Relaxed crystal structures

ZrTe3 (P21/m), relaxed in rev-vdW-DF2:
{"group": "P2_1/m", "cell": {"a": 5.935, "b": 3.897, "c": 10.154, "beta": 98}, "sites": [["Zr", "2e", 0.2098, 0.25, 0.331], ["Te", "2e", 0.0744, 0.25, 0.8334], ["Te", "2e", 0.5909, 0.25, 0.8394], ["Te", "2e", 0.7359, 0.25, 0.444]]}
